Relaxed surfaces of PrOs2 (Ama2)

Miller indices refer to the conventional cell with roughly a = 9.2 Å, b = 9.2 Å, c = 5.3 Å. A slab's termination, or an adsorbate's site, needn't be the most stable one. Unless it was free, the lattice is the bulk crystal's, which may come from another functional.

A (100) slab (16 Os and 8 Pr atoms), relaxed in RPBE with the first 6 atoms held:
24
Lattice="5.4455 0 0 0.0077 9.4363 0 0 0 24.7478" pbc="T T F"
Pr 4.095 0.794 11.78
Pr 1.376 5.512 11.78
Os 1.407 2.435 12.374
Os 4.133 7.153 12.374
Pr 4.088 3.945 12.967
Pr 1.37 8.663 12.967
Pr 1.348 5.383 8.3
Os 4.073 7.055 8.345
Pr 4.099 0.922 8.418
Os 4.079 5.247 9.981
Os 2.606 7.947 10.047
Os 1.37 0.764 10.11
Os 2.628 3.148 10.111
Os 0.039 3.158 10.077
Os 0.091 7.928 10.057
Os 5.371 6.276 14.639
Os 4.084 8.663 14.617
Os 2.812 1.521 14.694
Os 5.307 1.503 14.706
Os 2.763 6.27 14.654
Os 1.354 4.164 14.754
Pr 1.362 8.489 16.319
Os 1.34 2.367 16.404
Pr 4.065 4.072 16.45

A (100) slab with N added as an adsorbate (1 N, 16 Os and 8 Pr atoms), relaxed in RPBE with the first 15 atoms held:
25
Lattice="5.4455 0 0 0.0077 9.4363 0 0 0 24.7478" pbc="T T F"
Pr 1.348 5.383 7.05
Os 4.073 7.055 7.095
Pr 4.099 0.922 7.168
Os 4.079 5.247 8.731
Os 0.039 3.158 8.827
Os 0.091 7.928 8.807
Os 2.606 7.947 8.797
Os 1.37 0.764 8.86
Os 2.628 3.148 8.861
Pr 4.095 0.794 10.53
Pr 1.376 5.512 10.53
Os 1.407 2.435 11.124
Os 4.133 7.153 11.124
Pr 4.088 3.945 11.717
Pr 1.37 8.663 11.717
Os 2.75 1.596 13.359
Os 5.331 1.565 13.379
Os 1.338 4.172 13.446
Os 2.765 6.279 13.411
Os 5.325 6.307 13.378
Os 4.095 8.734 13.401
Pr 4.061 3.958 15.215
Pr 1.355 8.594 15.192
Os 1.351 2.262 15.327
N 1.338 1.222 16.727

A (100) slab with N added as an adsorbate (1 N, 16 Os and 8 Pr atoms), relaxed in RPBE with the first 15 atoms held:
25
Lattice="5.4455 0 0 0.0077 9.4363 0 0 0 24.7478" pbc="T T F"
Pr 4.065 4.072 7.048
Os 1.34 2.367 7.093
Pr 1.362 8.489 7.179
Os 1.354 4.164 8.744
Os 2.812 1.521 8.804
Os 5.307 1.503 8.792
Os 2.763 6.27 8.843
Os 5.371 6.276 8.859
Os 4.084 8.663 8.881
Pr 4.088 3.945 10.53
Pr 1.37 8.663 10.53
Os 1.407 2.435 11.124
Os 4.133 7.153 11.124
Pr 4.095 0.794 11.717
Pr 1.376 5.512 11.717
Os 1.378 0.767 13.427
Os 2.768 3.2 13.362
Os 5.436 3.2 13.36
Os 4.104 5.359 13.451
Os 0.137 7.944 13.45
Os 2.628 7.946 13.453
N 1.373 2.435 14.663
Pr 4.102 0.92 15.095
Pr 1.38 5.238 15.204
Os 4.104 7.065 15.169

A (100) slab with N added as an adsorbate (1 N, 16 Os and 8 Pr atoms), relaxed in RPBE with the first 15 atoms held:
25
Lattice="5.4455 0 0 0.0077 9.4363 0 0 0 24.7478" pbc="T T F"
Pr 4.065 4.072 7.048
Os 1.34 2.367 7.093
Pr 1.362 8.489 7.179
Os 1.354 4.164 8.744
Os 2.812 1.521 8.804
Os 5.307 1.503 8.792
Os 2.763 6.27 8.843
Os 5.371 6.276 8.859
Os 4.084 8.663 8.881
Pr 4.088 3.945 10.53
Pr 1.37 8.663 10.53
Os 1.407 2.435 11.124
Os 4.133 7.153 11.124
Pr 4.095 0.794 11.717
Pr 1.376 5.512 11.717
Os 1.45 0.716 13.394
Os 2.561 3.137 13.396
Os 0.016 3.182 13.428
Os 4.06 5.251 13.439
Os 0.059 7.862 13.364
Os 2.661 7.921 13.382
Pr 4.226 0.86 15.086
Os 4.02 7.034 15.293
Pr 1.332 5.489 15.357
N 3.196 6.454 16.731
